Relaxed surfaces of N9Ti6V6Zn8 (P-3)

Miller indices refer to the conventional cell with roughly a = 5.1 Å, c = 14.4 Å. A slab's termination, or an adsorbate's site, needn't be the most stable one. Unless it was free, the lattice is the bulk crystal's, which may come from another functional.

A (0001) slab (18 N, 12 Ti, 12 V and 16 Zn atoms), relaxed in r2SCAN:
58
Lattice="5.1115 0 0 0.0021 8.8565 0 0 0 27.6712" pbc="T T F"
Zn 2.582 1.47 7.341
Zn 0.028 5.898 7.341
Zn 0.068 1.471 8.13
Zn 1.286 3.719 8.123
Zn 3.842 3.651 8.123
Zn 2.625 5.899 8.13
Zn 1.287 8.08 8.123
Zn 3.843 8.147 8.123
V 2.584 1.472 10.175
V 0.029 5.9 10.175
V 0.029 2.952 10.356
V 2.584 4.42 10.356
V 2.586 7.38 10.356
V 0.03 8.849 10.356
N 1.748 0.013 11.362
N 4.274 1.473 11.363
N 1.749 2.932 11.363
N 4.305 4.441 11.362
N 1.72 5.901 11.363
N 4.305 7.36 11.363
Ti 3.425 0.009 12.564
Ti 0.893 1.474 12.563
Ti 3.427 2.938 12.564
Ti 0.871 4.437 12.564
Ti 3.45 5.902 12.563
Ti 0.873 7.366 12.564
N 2.583 1.473 13.848
N 0.03 2.948 13.824
N 2.585 4.425 13.836
N 0.029 5.901 13.848
N 2.587 7.377 13.824
N 0.03 8.853 13.836
Ti 4.297 1.484 15.107
Ti 1.72 2.947 15.108
Ti 4.299 4.412 15.107
Ti 1.743 5.912 15.107
Ti 4.277 7.376 15.108
Ti 1.745 8.84 15.107
N 0.865 1.49 16.308
N 3.45 2.948 16.308
N 0.865 4.409 16.309
N 3.421 5.918 16.308
N 0.895 7.376 16.308
N 3.422 8.837 16.309
V 0.029 0.001 17.316
V 2.584 1.469 17.315
V 2.585 4.429 17.316
V 0.029 5.898 17.315
V 0.029 2.95 17.497
V 2.586 7.378 17.497
Zn 1.327 0.703 19.548
Zn 3.883 0.77 19.548
Zn 2.545 2.95 19.542
Zn 3.884 5.131 19.548
Zn 1.328 5.198 19.548
Zn 5.102 7.378 19.542
Zn 0.031 2.951 20.331
Zn 2.587 7.379 20.331
